Relaxed structures from a DFT study of an O vacancy near the interface of amorphous HfO2 on amorphous Al2O3

They can include metastable forms and reference structures, such as a clean host or a free molecule. Learned potentials proposed many of the starting structures, and made any amorphous part.

A periodic cell (Al52Hf40O157, charge -2), relaxed in r2SCAN:
249
Lattice="11 0 0 0 11 0 0 0 23.3476" pbc="T T T"
O 2.053 0.194 0.071
O 0.716 4.535 0.061
Al 7.704 5.686 0.05
Hf 10.973 6.58 0.245
Hf 0.905 9.589 0.251
Hf 4.696 2.286 0.442
O 9.631 3.058 0.513
O 3.812 5.474 0.484
O 6.97 7.206 0.647
Hf 8.122 1.796 0.801
Hf 4.397 9.999 0.955
O 9.853 8.138 1.143
Hf 7.952 8.91 1.105
O 1.35 7.743 1.361
O 4.332 7.824 1.367
O 8.449 10.963 1.502
O 0.972 2.004 1.571
O 7.415 4.951 1.655
O 4.052 1.024 1.769
O 6.158 9.826 1.802
Hf 5.302 5.835 1.918
O 4.983 3.707 1.975
O 10.127 5.593 2.022
Hf 10.947 3.75 2.119
O 0.517 10.204 2.099
O 6.823 1.716 2.525
O 3.143 9.918 2.532
Hf 2.129 0.682 2.68
O 1.639 4.315 2.857
Hf 10.892 8.283 3.02
Hf 2.769 8.02 3.162
O 8.257 9.048 3.159
O 3.784 6.214 3.267
Hf 8.409 5.297 3.402
Hf 7.259 10.88 3.369
O 9.482 3.451 3.542
O 6.526 6.445 3.54
Hf 5.259 2.702 3.744
O 1.096 6.833 3.992
O 3.486 1.772 4.068
O 9.424 7.017 4.138
O 8.905 0.534 4.444
O 1.176 0.903 4.41
O 7.044 3.936 4.38
Hf 2.464 5.126 4.402
O 4.47 4.307 4.632
Hf 7.48 7.95 4.726
O 6.223 9.727 4.697
O 10.841 9.115 4.932
O 3.198 8.54 5.022
Hf 8.384 2.47 5.072
O 6.439 1.536 5.151
Hf 10.706 0.045 5.428
O 1.838 3.491 5.489
O 7.821 5.998 5.648
Hf 5.768 5.538 5.673
Hf 10.887 7.127 5.855
O 5.745 7.533 5.907
Hf 2.596 1.621 6
Hf 4.657 9.28 6.037
O 4.135 0.249 6.133
O 10.275 2.013 6.13
O 10.252 5.103 6.063
O 1.632 5.993 6.207
O 8.448 8.762 6.198
O 1.414 0.023 6.76
O 4.321 2.8 6.889
O 8.218 3.232 6.883
O 4.047 5.603 6.922
Hf 0.783 4.181 7.067
Hf 5.631 1.27 7.185
O 1.075 8.192 7.304
Hf 8.582 5.186 7.415
O 9.938 10.622 7.413
O 7.757 0.891 7.468
O 6.468 5.016 7.54
Hf 7.932 9.905 7.618
O 9.694 6.995 7.745
O 5.893 10.158 7.708
O 1.669 2.434 7.814
Hf 2.701 6.921 7.809
O 3.776 8.693 7.915
Hf 9.486 1.83 8.031
Hf 0.712 9.919 8.291
O 10.165 3.832 8.39
Hf 4.834 4.194 8.423
O 1.505 5.393 8.548
O 3.96 0.865 8.76
O 5.994 2.49 8.812
O 0.049 0.852 9.346
O 4.14 5.949 9.419
O 8.443 9.248 9.383
Hf 4.336 9.976 9.45
O 8.474 5.515 9.48
Hf 2.217 1.685 9.626
O 3.266 3.526 9.678
O 2.159 10.368 9.712
Hf 9.498 7.354 9.772
O 0.056 8.697 9.884
O 8.904 2.213 9.954
O 2.295 7.336 10.047
O 5.81 8.489 10.059
O 5.929 0.008 10.418
Hf 2.245 5.202 10.384
Hf 9.613 4.076 10.48
O 0.852 3.725 10.552
Hf 5.506 1.995 10.725
O 5.629 4.04 10.78
Hf 4.533 7.204 10.949
O 10.584 6.047 10.971
Hf 7.293 9.619 11.054
Hf 10.209 0.856 11.24
O 3.673 1.505 11.27
Hf 1.543 8.923 11.345
O 3.666 9.048 11.284
O 8.427 7.859 11.458
O 1.261 1.422 11.62
O 8.292 0.28 11.736
O 8.269 4.465 12.011
Al 6.532 4.776 12.025
O 6.162 6.523 12.041
O 10.154 2.704 12.103
O 3.244 5.947 12.078
O 10.961 10.113 12.083
Al 0.859 3.155 12.232
O 6.44 2.061 12.59
Al 2.721 1.199 12.741
Al 10.757 6.284 12.728
O 1.123 7.463 12.837
Al 7.532 7.34 12.941
O 6.886 9.098 12.99
O 0.652 4.778 13.074
O 2.105 10.44 13.216
Al 8.105 1.343 13.256
O 2.234 2.91 13.364
O 9.091 6.335 13.548
O 4.216 0.643 13.665
O 9.794 0.723 13.687
Al 2.722 6.621 13.65
O 6.58 4.588 13.818
Al 0.305 10.662 13.845
Al 8.37 4.544 13.933
O 3.542 8.195 13.995
Al 5.616 1.567 14.104
O 8.608 2.809 14.259
Al 3.564 10.014 14.255
O 7.005 0.496 14.474
O 4.358 5.87 14.51
Al 6.829 9.738 14.642
Al 1.509 4.081 14.662
O 6.752 7.29 14.717
O 0.849 1.194 14.864
Al 10.19 2.103 14.888
Al 4.904 7.534 15.013
Al 5.388 4.607 15.094
O 1.918 5.833 15.075
O 10.802 9.632 15.201
O 5.221 2.804 15.334
O 10.812 3.802 15.311
O 5.178 9.506 15.275
O 8.206 9.181 15.607
O 8.397 5.186 15.766
O 3.029 10.774 15.777
Al 8.182 7.297 15.866
Al 2.167 1.325 16.026
O 2.379 3.186 15.979
O 9.95 7.069 16.187
O 9.639 1.215 16.319
Al 9.31 10.416 16.333
Al 10.204 5.16 16.407
Al 0.022 8.445 16.489
O 4.305 7.382 16.674
Al 2.214 6.241 16.809
O 5.834 4.863 16.853
Al 4.324 10.294 16.992
Al 5.478 2.401 17.113
O 1.593 7.913 17.138
O 5.248 0.736 17.281
Al 7.619 4.624 17.304
O 0.667 5.501 17.344
O 7.226 2.82 17.356
O 7.338 7.157 17.459
Al 8.509 1.645 17.57
O 10.323 9.688 17.624
O 7.994 10.973 17.582
O 2.43 1.538 17.737
Al 2.503 3.376 17.773
Al 5.604 7.635 17.807
O 9.53 4.316 17.885
O 3.153 5.178 17.878
O 5.524 9.354 18.032
O 2.934 10.069 18.198
O 4.365 3.16 18.363
Al 4.868 4.97 18.418
Al 2.083 8.66 18.67
Al 6.891 10.239 18.702
O 1.103 3.544 18.914
Al 0.095 5.063 19.023
O 7.589 5.096 19.045
O 9.154 2.011 19.142
O 5.299 6.568 19.137
Al 2.653 0.52 19.244
Al 8.004 6.942 19.224
Al 10.652 10.351 19.252
O 9.742 6.773 19.374
O 0.822 0.611 19.544
O 7.699 8.842 19.46
Al 8.783 3.8 19.565
O 0.634 8.947 19.656
O 3.03 7.938 19.933
O 1.106 6.231 19.972
O 6.715 0.434 20.074
Al 0.922 2.3 20.159
O 5.318 4.423 20.227
O 2.687 2.035 20.266
Al 3.924 3.239 20.41
Al 10.944 7.501 20.398
O 9.42 10.726 20.418
O 10.216 4.235 20.522
O 3.747 10.696 20.512
Al 8.301 1.223 20.568
O 7.821 2.994 20.839
Al 2.668 6.353 20.796
Al 5.737 6.069 20.934
O 7.263 6.974 20.929
O 2.947 4.588 21.123
Al 3.941 8.945 21.106
Al 5.279 0.312 21.226
Al 7.227 8.71 21.165
O 5.034 2.247 21.396
O 5.636 9.381 21.382
Al 6.372 3.468 21.615
O 4.355 6.96 21.657
O 0.4 2.401 21.875
O 10.876 7.94 22.085
Al 9.594 10.503 22.223
O 8.537 0.981 22.336
Al 10.294 3.897 22.343
O 6.4 5.077 22.35
O 8.231 9.313 22.45
O 1.983 6.465 22.501
O 9.34 5.486 22.744
O 3.148 8.948 22.758
Al 2.498 4.667 22.909
O 5.17 0.372 22.996
Al 1.446 1.818 23.211
O 2.876 2.915 23.173
O 6.618 2.715 23.261
Al 3.472 7.189 23.28

A periodic cell (Al52Hf40O157, charge +2), relaxed in HSE06:
249
Lattice="11 0 0 0 11 0 0 0 23.3476" pbc="T T T"
O 0.793 4.493 0.165
Hf 4.837 2.335 0.437
Hf 10.964 6.466 0.449
Hf 1.221 9.559 0.353
O 9.754 3.007 0.524
O 3.683 5.543 0.528
O 6.884 7.22 0.636
Hf 8.27 1.7 0.708
Hf 4.594 9.986 0.804
O 1.65 7.622 1.121
O 9.792 7.975 1.21
Hf 7.915 8.885 1.166
O 4.363 7.851 1.295
O 7.52 5.021 1.538
O 8.514 10.88 1.499
O 4.147 0.969 1.691
O 1.241 1.996 1.654
Hf 5.353 5.91 1.822
O 5.099 3.763 1.935
O 6.193 9.787 1.936
O 2.856 9.925 1.896
O 10.249 5.529 2.049
O 0.411 10.027 2.144
Hf 0.11 3.695 2.215
O 6.903 1.696 2.431
Hf 2.392 0.788 2.812
Hf 2.871 8.03 2.941
O 1.618 4.458 3.102
Hf 10.547 8.5 3.158
O 8.375 9.056 3.217
Hf 8.421 5.259 3.285
O 3.865 6.334 3.312
Hf 7.376 10.966 3.443
O 9.572 3.462 3.541
O 6.614 6.473 3.459
Hf 5.433 2.754 3.716
O 1.15 7.411 3.673
O 3.64 1.82 4.047
O 9.386 6.953 4.152
O 7.151 3.964 4.315
O 9.031 0.645 4.435
O 1.319 0.947 4.478
O 3.41 9.123 4.473
O 4.553 4.298 4.645
Hf 2.628 5.181 4.642
Hf 7.435 7.929 4.757
O 6.455 9.812 4.868
O 6.574 1.549 5.048
O 10.704 9.235 4.988
Hf 8.47 2.553 5.112
Hf 10.802 0.16 5.51
O 1.962 3.522 5.589
Hf 5.664 5.611 5.759
O 7.681 6.086 5.829
O 5.67 7.628 5.779
O 1.257 6.052 6.003
Hf 4.638 9.371 5.978
O 4.245 0.354 6.091
O 9.993 5.046 6.12
Hf 10.449 7.162 6.071
Hf 2.681 1.668 6.152
O 10.307 2.125 6.226
O 8.59 8.55 6.248
O 3.738 6.014 6.41
O 1.441 0.033 6.823
O 8.06 3.169 6.964
Hf 0.608 4.103 6.999
O 4.414 2.851 7.051
Hf 5.67 1.252 7.282
O 0.855 8.228 7.266
O 9.9 10.646 7.388
O 7.73 0.813 7.524
Hf 8.399 5.107 7.53
O 6.231 5.048 7.605
Hf 7.918 9.824 7.565
Hf 2.439 6.989 7.675
O 3.637 8.724 7.734
O 5.871 10.102 7.691
O 1.633 2.417 7.83
O 9.605 6.871 7.875
Hf 9.417 1.797 8.137
O 10.067 3.799 8.438
O 1.53 5.273 8.359
Hf 0.635 9.957 8.364
O 3.896 0.766 8.657
Hf 4.918 4.015 8.767
O 6.027 2.32 9.02
O 10.994 0.81 9.37
O 4.142 5.886 9.38
O 8.369 9.219 9.352
Hf 4.286 9.873 9.391
Hf 2.242 1.645 9.627
O 8.37 5.47 9.57
O 3.175 3.511 9.695
O 2.134 10.329 9.728
O 2.114 7.291 9.821
Hf 9.424 7.322 9.875
O 10.963 8.711 9.9
O 8.875 2.174 10.025
O 5.799 8.426 10.005
Hf 2.181 5.248 10.278
O 5.825 10.893 10.448
O 0.785 3.815 10.578
Hf 9.598 4.054 10.555
O 5.618 3.943 10.859
Hf 4.618 7.095 10.924
Hf 5.636 1.828 10.955
O 10.518 6.054 11.027
Hf 7.257 9.584 11.077
O 3.728 1.501 11.238
O 3.615 8.877 11.179
Hf 10.207 0.839 11.319
Hf 1.508 8.856 11.317
O 8.386 7.861 11.506
O 1.306 1.452 11.574
O 8.248 0.258 11.774
O 3.189 5.982 11.991
O 10.186 2.693 12.122
O 8.269 4.409 12.087
Al 6.541 4.697 12.115
O 6.188 6.448 12.061
O 0.027 10.114 12.096
Al 0.888 3.173 12.235
Al 2.766 1.206 12.728
O 6.515 2.073 12.752
Al 10.749 6.261 12.787
O 1.114 7.444 12.822
Al 7.52 7.302 12.999
O 6.84 9.056 13.003
O 0.646 4.764 13.12
O 2.159 10.48 13.243
Al 8.148 1.304 13.358
O 2.244 2.888 13.377
O 4.312 0.628 13.597
O 9.078 6.316 13.588
Al 2.731 6.617 13.621
O 9.859 0.724 13.667
O 6.598 4.551 13.901
Al 0.371 10.662 13.869
Al 8.389 4.511 14.011
O 3.56 8.187 13.999
Al 5.664 1.512 14.229
O 8.656 2.779 14.324
Al 3.618 10.025 14.259
O 4.383 5.83 14.486
O 7.051 0.427 14.55
Al 1.525 4.087 14.68
Al 6.841 9.657 14.674
O 6.761 7.287 14.761
O 0.869 1.182 14.929
Al 10.239 2.091 14.937
Al 4.899 7.496 15.026
O 1.956 5.837 15.064
Al 5.388 4.571 15.157
O 10.82 9.594 15.153
O 5.182 9.49 15.299
O 10.848 3.789 15.37
O 5.261 2.744 15.451
O 8.226 9.135 15.642
O 8.44 5.17 15.83
O 3.168 10.9 15.761
Al 8.216 7.262 15.912
Al 2.218 1.377 16.033
O 2.433 3.219 15.987
O 9.993 7.045 16.212
O 9.63 1.17 16.327
Al 9.32 10.376 16.34
Al 10.27 5.17 16.445
Al 0.078 8.421 16.432
O 4.321 7.281 16.692
Al 2.316 6.25 16.79
O 5.865 4.84 16.907
Al 4.383 10.342 16.993
O 1.656 7.918 17.08
Al 5.559 2.39 17.225
Al 7.65 4.679 17.377
O 0.76 5.499 17.356
O 5.393 0.706 17.499
O 7.302 2.841 17.462
O 7.368 7.103 17.513
Al 8.543 1.604 17.61
O 10.4 9.662 17.564
O 2.504 1.571 17.746
O 8.052 10.923 17.672
Al 2.563 3.402 17.775
Al 5.627 7.605 17.821
O 3.199 5.182 17.927
O 9.632 4.413 17.985
O 5.507 9.317 17.968
O 2.974 10.101 18.158
O 4.406 3.163 18.426
Al 4.907 4.974 18.454
Al 2.16 8.665 18.593
Al 6.796 10.28 18.697
O 1.203 3.543 18.962
Al 0.199 5.014 19.021
O 7.65 5.099 19.138
Al 10.751 10.371 19.125
Al 2.711 0.524 19.227
O 9.24 2 19.166
O 5.356 6.564 19.197
Al 7.903 6.961 19.355
O 0.868 0.639 19.528
Al 8.861 3.801 19.595
O 7.354 8.794 19.582
O 0.764 9.024 19.608
O 9.564 7.171 19.726
O 1.02 6.348 19.937
O 3.077 7.929 19.876
O 6.785 0.397 20.186
Al 1.016 2.288 20.172
O 2.761 1.991 20.31
O 5.369 4.408 20.257
O 9.444 10.578 20.252
Al 3.961 3.236 20.401
Al 10.981 7.714 20.441
O 10.256 4.327 20.544
O 3.862 10.666 20.469
Al 8.426 1.167 20.572
Al 2.618 6.365 20.725
O 7.954 2.948 20.916
Al 5.628 6.038 21.021
O 2.96 4.611 21.084
Al 3.918 8.93 21.102
Al 5.313 0.365 21.237
O 7.184 6.894 21.151
Al 7.043 8.632 21.287
O 5.078 2.266 21.421
Al 6.448 3.447 21.583
O 4.237 6.964 21.699
O 5.532 9.344 21.747
O 0.475 2.538 21.851
Al 9.545 10.109 21.916
O 10.873 8.835 22.138
O 8.913 0.767 22.309
Al 10.351 3.918 22.333
O 6.29 5.002 22.447
O 1.796 6.478 22.36
O 8.179 9.199 22.494
O 3.079 9.018 22.73
O 9.42 5.567 22.761
Al 2.519 4.673 22.858
O 1.543 0.277 22.956
O 5.337 0.44 23
Al 1.49 1.96 23.195
O 6.776 2.63 23.204
O 2.987 2.937 23.164
Al 7.685 5.778 23.249
Al 3.241 7.216 23.315

A periodic cell (Al52Hf40O157, charge +1, net moment 1 μB), relaxed in HSE06:
249
Lattice="11 0 0 0 11 0 0 0 23.3476" pbc="T T T"
O 0.773 4.553 0.108
Hf 10.958 6.56 0.265
Hf 1.069 9.575 0.305
Hf 4.792 2.315 0.438
O 3.86 5.517 0.511
O 9.721 3.041 0.553
O 6.83 7.181 0.646
Hf 8.188 1.802 0.796
Hf 4.454 10.04 0.918
Hf 7.844 8.883 1.129
O 9.627 7.927 1.165
O 1.273 7.747 1.391
O 4.308 7.865 1.37
O 8.413 10.917 1.442
O 1.166 2.057 1.64
O 7.472 4.989 1.609
O 4.131 0.99 1.759
Hf 5.377 5.852 1.903
O 5.071 3.725 1.979
O 10.217 5.604 2.042
O 6.117 9.795 1.962
O 0.244 10.067 2.041
O 2.785 9.922 2.093
Hf 0.077 3.797 2.186
O 6.889 1.717 2.511
Hf 2.318 0.844 2.781
Hf 2.845 7.994 3.011
Hf 10.633 8.335 2.983
O 1.627 4.471 3.092
O 8.355 9.058 3.165
Hf 8.442 5.275 3.344
O 3.869 6.301 3.329
Hf 7.367 10.927 3.416
O 9.555 3.476 3.529
O 6.605 6.48 3.526
Hf 5.392 2.738 3.764
O 1.199 7.311 3.887
O 3.588 1.822 4.077
O 9.407 6.984 4.134
O 7.134 3.965 4.343
O 8.998 0.629 4.432
O 1.285 0.927 4.458
Hf 2.616 5.189 4.649
O 3.456 8.969 4.576
O 4.546 4.305 4.662
Hf 7.499 7.957 4.758
O 10.736 9.201 4.838
O 6.499 9.826 4.91
O 6.534 1.577 5.137
Hf 8.466 2.541 5.109
Hf 10.779 0.089 5.456
O 1.96 3.515 5.587
Hf 5.712 5.631 5.713
O 7.75 6.067 5.768
O 5.782 7.647 5.877
Hf 10.557 7.19 5.997
Hf 4.678 9.347 6.034
O 4.236 0.331 6.107
Hf 2.662 1.645 6.132
O 10.043 5.04 6.063
O 1.305 6.01 6.088
O 10.305 2.093 6.196
O 8.665 8.557 6.241
O 3.786 6.041 6.408
O 1.438 0.019 6.79
O 4.407 2.848 7.037
O 8.101 3.176 6.96
Hf 0.635 4.119 7.01
Hf 5.695 1.266 7.237
O 0.93 8.24 7.24
O 9.924 10.621 7.364
O 7.765 0.815 7.51
Hf 8.457 5.121 7.481
Hf 7.934 9.827 7.536
O 6.273 5.047 7.556
Hf 2.502 6.971 7.699
O 5.892 10.136 7.718
O 1.633 2.41 7.832
O 9.69 6.865 7.831
O 3.674 8.727 7.784
Hf 9.455 1.793 8.105
Hf 0.663 9.955 8.345
O 10.094 3.807 8.421
O 1.543 5.286 8.403
O 3.901 0.796 8.685
Hf 4.938 4.027 8.706
O 6.046 2.339 8.982
O 4.15 5.891 9.337
O 8.386 9.21 9.32
O 0.002 0.797 9.362
Hf 4.296 9.914 9.412
O 8.399 5.483 9.528
Hf 2.243 1.659 9.632
O 3.21 3.508 9.694
O 2.141 10.341 9.729
Hf 9.453 7.32 9.83
O 2.199 7.295 9.88
O 0.003 8.694 9.882
O 8.904 2.181 10.005
O 5.798 8.445 10.008
Hf 2.206 5.223 10.295
Hf 9.601 4.058 10.532
O 5.846 10.916 10.457
O 0.806 3.789 10.57
O 5.627 3.962 10.824
Hf 5.612 1.857 10.917
Hf 4.577 7.124 10.892
O 10.533 6.047 11.006
Hf 7.273 9.586 11.05
O 3.629 8.925 11.208
Hf 10.21 0.847 11.306
O 3.718 1.499 11.261
Hf 1.522 8.874 11.328
O 8.397 7.856 11.468
O 1.296 1.445 11.589
O 8.262 0.261 11.756
O 3.211 5.968 12.003
O 6.169 6.473 12.031
O 10.182 2.705 12.12
O 8.258 4.424 12.056
Al 6.53 4.728 12.081
O 0.01 10.108 12.097
Al 0.884 3.173 12.237
Al 2.749 1.203 12.745
O 6.492 2.058 12.721
Al 10.749 6.266 12.766
O 1.116 7.444 12.816
Al 7.517 7.313 12.96
O 6.865 9.071 12.981
O 0.654 4.774 13.108
O 2.142 10.464 13.245
Al 8.135 1.302 13.335
O 2.243 2.9 13.375
O 4.274 0.629 13.635
O 9.074 6.324 13.563
Al 2.73 6.607 13.626
O 9.845 0.723 13.665
O 6.582 4.556 13.867
Al 0.353 10.657 13.874
Al 8.374 4.518 13.982
O 3.545 8.186 13.996
Al 5.651 1.511 14.209
O 8.642 2.784 14.298
Al 3.598 10.017 14.274
O 7.039 0.431 14.529
O 4.372 5.832 14.476
Al 1.52 4.089 14.681
O 6.754 7.3 14.727
Al 6.838 9.661 14.658
O 0.869 1.19 14.898
Al 10.23 2.102 14.913
Al 4.892 7.502 15.008
Al 5.376 4.569 15.133
O 1.942 5.841 15.078
O 10.817 9.624 15.207
O 5.179 9.486 15.291
O 5.247 2.745 15.427
O 10.836 3.801 15.353
O 8.226 9.15 15.63
O 8.422 5.179 15.797
O 3.121 10.857 15.787
Al 8.208 7.272 15.873
Al 2.192 1.361 16.04
O 2.405 3.206 15.992
O 9.976 7.058 16.198
O 9.652 1.194 16.318
Al 9.32 10.397 16.349
Al 10.245 5.171 16.441
Al 0.045 8.437 16.491
O 4.3 7.304 16.667
Al 2.273 6.261 16.809
O 5.847 4.849 16.876
Al 4.338 10.317 17.027
O 1.621 7.928 17.143
Al 5.53 2.373 17.205
Al 7.631 4.663 17.342
O 7.271 2.836 17.425
O 0.71 5.532 17.379
O 5.364 0.687 17.466
O 7.354 7.118 17.466
Al 8.55 1.642 17.581
O 10.357 9.682 17.629
O 8.032 10.971 17.615
O 2.457 1.565 17.754
Al 2.519 3.399 17.785
Al 5.612 7.597 17.788
O 9.579 4.366 17.94
O 3.17 5.174 17.905
O 5.487 9.306 18.013
O 2.933 10.1 18.206
O 4.383 3.153 18.399
Al 4.878 4.96 18.425
Al 6.803 10.302 18.643
Al 2.095 8.681 18.666
O 1.142 3.57 18.949
Al 0.135 5.078 19.052
O 7.622 5.115 19.091
O 5.313 6.555 19.143
O 9.216 1.996 19.155
Al 8.003 6.976 19.247
Al 10.685 10.369 19.229
Al 2.658 0.547 19.256
O 7.59 8.869 19.446
O 9.723 6.896 19.495
O 0.829 0.642 19.562
Al 8.822 3.807 19.571
O 0.678 8.992 19.686
O 3.038 7.952 19.935
O 6.743 0.425 20.116
O 1.079 6.267 20.055
Al 0.944 2.324 20.175
O 5.342 4.411 20.233
O 2.703 2.045 20.302
Al 3.935 3.252 20.422
O 9.459 10.667 20.435
Al 10.969 7.587 20.468
O 3.78 10.718 20.507
Al 8.338 1.221 20.55
O 10.238 4.245 20.552
O 7.855 2.973 20.831
Al 2.679 6.373 20.795
Al 5.751 6.065 20.913
O 7.259 6.993 20.971
O 2.976 4.618 21.142
Al 7.166 8.727 21.137
Al 3.934 8.98 21.087
Al 5.298 0.334 21.231
O 5.045 2.269 21.444
O 5.607 9.4 21.481
Al 6.406 3.474 21.578
O 4.374 6.975 21.644
O 0.44 2.453 21.899
O 10.976 8.146 22.194
Al 9.47 10.42 22.178
O 8.635 0.972 22.332
O 6.413 5.067 22.336
Al 10.334 3.893 22.36
O 2.008 6.5 22.528
O 8.185 9.258 22.473
O 9.374 5.504 22.753
O 3.16 8.976 22.769
Al 2.553 4.711 22.918
O 5.252 0.394 23.011
O 1.898 0.262 23.171
Al 1.513 1.926 23.214
O 6.7 2.717 23.245
O 2.965 2.971 23.213
Al 3.54 7.199 23.238
Al 7.703 5.733 23.338

A periodic cell (Al52Hf40O157, charge +1, net moment 1 μB), relaxed in HSE06:
249
Lattice="11 0 0 0 11 0 0 0 23.3476" pbc="T T T"
O 0.771 4.528 0.12
Hf 0.003 6.56 0.247
Hf 1.048 9.519 0.294
Hf 4.777 2.32 0.417
O 9.705 3.061 0.536
O 3.748 5.53 0.535
O 7.016 7.217 0.662
Hf 8.195 1.81 0.786
Hf 4.525 10.008 0.897
O 1.663 7.686 1.131
O 9.927 8.157 1.146
Hf 7.966 8.919 1.119
O 4.402 7.843 1.331
O 8.534 10.951 1.476
O 7.461 4.966 1.593
O 4.127 1.02 1.739
O 1.135 2.07 1.661
Hf 5.349 5.86 1.85
O 6.236 9.813 1.878
O 5.053 3.735 1.959
O 10.176 5.635 1.992
Hf 0.071 3.823 2.179
O 0.556 10.047 2.195
O 3.056 9.912 2.253
O 6.896 1.707 2.499
Hf 2.29 0.773 2.749
Hf 2.884 7.987 2.994
O 1.599 4.507 3.101
Hf 10.597 8.451 3.127
O 8.403 9.056 3.181
Hf 8.419 5.279 3.322
O 3.89 6.277 3.317
Hf 7.376 10.935 3.413
O 9.55 3.501 3.536
O 6.6 6.474 3.502
Hf 5.358 2.709 3.723
O 1.148 7.344 3.686
O 3.569 1.794 4.065
O 9.407 6.981 4.161
O 7.116 3.961 4.334
O 9.002 0.63 4.445
O 1.29 0.916 4.467
Hf 2.633 5.167 4.649
O 4.539 4.266 4.66
O 3.34 8.788 4.724
Hf 7.466 7.941 4.751
O 6.415 9.785 4.8
O 10.729 9.217 4.967
O 6.528 1.555 5.111
Hf 8.439 2.546 5.1
Hf 10.784 0.141 5.499
O 1.949 3.51 5.582
Hf 5.711 5.599 5.704
O 7.742 6.057 5.774
O 5.766 7.617 5.876
O 1.304 6.055 6.027
Hf 4.657 9.317 6.025
O 4.226 0.304 6.093
Hf 2.666 1.634 6.111
O 10.042 5.068 6.125
Hf 10.503 7.179 6.066
O 10.301 2.112 6.209
O 8.601 8.582 6.242
O 3.789 5.978 6.427
O 1.433 0.025 6.817
O 4.397 2.829 7.026
O 8.092 3.176 6.953
Hf 0.634 4.107 7.009
Hf 5.677 1.245 7.233
O 0.898 8.222 7.283
O 9.913 10.637 7.399
O 7.748 0.817 7.512
Hf 8.432 5.115 7.508
O 6.268 5.033 7.559
Hf 7.934 9.829 7.582
Hf 2.501 6.973 7.677
O 5.894 10.117 7.704
O 1.631 2.412 7.826
O 3.676 8.71 7.8
O 9.615 6.901 7.862
Hf 9.435 1.798 8.119
O 10.082 3.803 8.433
O 1.533 5.293 8.378
Hf 0.653 9.949 8.364
O 3.897 0.778 8.673
Hf 4.919 4.017 8.697
O 6.03 2.332 8.975
O 4.146 5.884 9.34
O 0.003 0.808 9.373
O 8.392 9.227 9.367
Hf 4.293 9.902 9.416
Hf 2.239 1.649 9.621
O 8.388 5.477 9.551
O 3.196 3.506 9.685
O 2.137 10.335 9.738
O 2.184 7.291 9.869
Hf 9.437 7.325 9.869
O 10.992 8.693 9.905
O 8.887 2.176 10.015
O 5.803 8.44 10.015
Hf 2.201 5.232 10.283
Hf 9.601 4.055 10.543
O 5.845 10.914 10.451
O 0.799 3.801 10.571
O 5.625 3.959 10.82
Hf 5.615 1.857 10.916
Hf 4.584 7.112 10.893
O 10.524 6.047 11.021
Hf 7.261 9.59 11.078
O 3.629 8.911 11.206
Hf 10.209 0.843 11.315
O 3.721 1.496 11.25
Hf 1.52 8.868 11.336
O 8.387 7.858 11.499
O 1.299 1.447 11.583
O 8.256 0.261 11.77
O 3.206 5.965 11.997
O 6.169 6.465 12.038
O 10.186 2.7 12.123
O 8.257 4.414 12.065
Al 6.529 4.718 12.084
O 0.01 10.109 12.104
Al 0.889 3.174 12.234
Al 2.752 1.201 12.736
O 6.49 2.062 12.724
Al 10.751 6.26 12.78
O 1.116 7.441 12.822
Al 7.508 7.305 12.983
O 6.846 9.066 13.001
O 0.655 4.769 13.111
O 2.144 10.461 13.238
Al 8.133 1.304 13.343
O 2.246 2.894 13.373
O 4.278 0.626 13.627
O 9.075 6.314 13.572
Al 2.736 6.604 13.623
O 9.845 0.722 13.67
O 6.583 4.555 13.872
Al 0.355 10.656 13.878
Al 8.375 4.514 13.987
O 3.548 8.185 13.995
Al 5.646 1.516 14.21
O 8.64 2.781 14.304
Al 3.598 10.015 14.269
O 7.035 0.437 14.536
O 4.376 5.837 14.475
Al 1.521 4.085 14.681
O 6.754 7.287 14.742
Al 6.834 9.669 14.672
O 0.868 1.184 14.905
Al 10.23 2.097 14.916
Al 4.892 7.503 15.016
Al 5.377 4.575 15.137
O 1.952 5.835 15.07
O 10.816 9.615 15.202
O 10.835 3.794 15.347
O 5.177 9.483 15.3
O 5.239 2.753 15.425
O 8.223 9.149 15.633
O 8.424 5.173 15.805
O 3.121 10.855 15.778
Al 8.202 7.274 15.893
Al 2.198 1.357 16.04
O 2.409 3.2 15.989
O 9.973 7.054 16.206
O 9.648 1.187 16.32
Al 9.322 10.392 16.35
Al 10.247 5.166 16.435
Al 0.048 8.429 16.487
O 4.296 7.303 16.675
Al 2.287 6.254 16.802
O 5.847 4.848 16.882
Al 4.344 10.319 17.019
O 1.623 7.917 17.133
Al 5.529 2.378 17.2
Al 7.631 4.651 17.339
O 0.729 5.501 17.347
O 5.357 0.696 17.446
O 7.271 2.832 17.409
O 7.341 7.127 17.479
Al 8.541 1.633 17.581
O 10.361 9.677 17.621
O 8.034 10.96 17.623
O 2.486 1.56 17.751
Al 2.533 3.395 17.78
Al 5.601 7.603 17.804
O 9.601 4.367 17.945
O 3.186 5.166 17.9
O 5.494 9.314 18.013
O 2.937 10.092 18.19
O 4.402 3.156 18.421
Al 4.895 4.967 18.443
Al 2.107 8.67 18.656
Al 6.816 10.285 18.663
O 1.16 3.544 18.945
Al 0.159 5.044 19.019
O 7.625 5.106 19.078
O 9.194 2.011 19.152
O 5.305 6.566 19.167
Al 10.7 10.364 19.215
Al 2.679 0.529 19.25
Al 7.978 6.964 19.265
O 9.694 6.912 19.507
O 7.571 8.856 19.479
O 0.846 0.633 19.553
Al 8.834 3.818 19.576
O 0.688 8.989 19.67
O 3.055 7.947 19.918
O 1.097 6.273 19.954
O 6.745 0.422 20.12
Al 0.974 2.306 20.181
O 2.727 2.018 20.304
O 5.364 4.427 20.256
Al 3.961 3.233 20.394
Al 10.981 7.569 20.432
O 9.466 10.688 20.406
O 10.262 4.247 20.546
O 3.799 10.686 20.501
Al 8.331 1.238 20.55
Al 2.681 6.355 20.749
O 7.874 3.002 20.858
Al 5.693 6.087 20.974
O 7.232 6.971 20.997
O 2.99 4.594 21.095
Al 3.941 8.938 21.117
Al 5.299 0.328 21.231
Al 7.163 8.707 21.172
O 5.065 2.268 21.425
O 5.611 9.385 21.543
Al 6.408 3.493 21.591
O 4.305 6.989 21.698
O 0.443 2.432 21.9
Al 9.496 10.435 22.137
O 10.995 8.127 22.152
O 8.638 0.968 22.325
Al 10.343 3.892 22.35
O 6.367 5.082 22.4
O 1.925 6.417 22.409
O 8.233 9.263 22.458
O 9.405 5.531 22.733
O 3.118 9.015 22.767
Al 2.536 4.686 22.868
O 5.26 0.413 23.003
Al 1.491 1.919 23.244
O 6.7 2.718 23.243
O 2.946 2.951 23.18
O 1.865 0.244 23.293
Al 7.733 5.721 23.334
Al 3.307 7.228 23.333
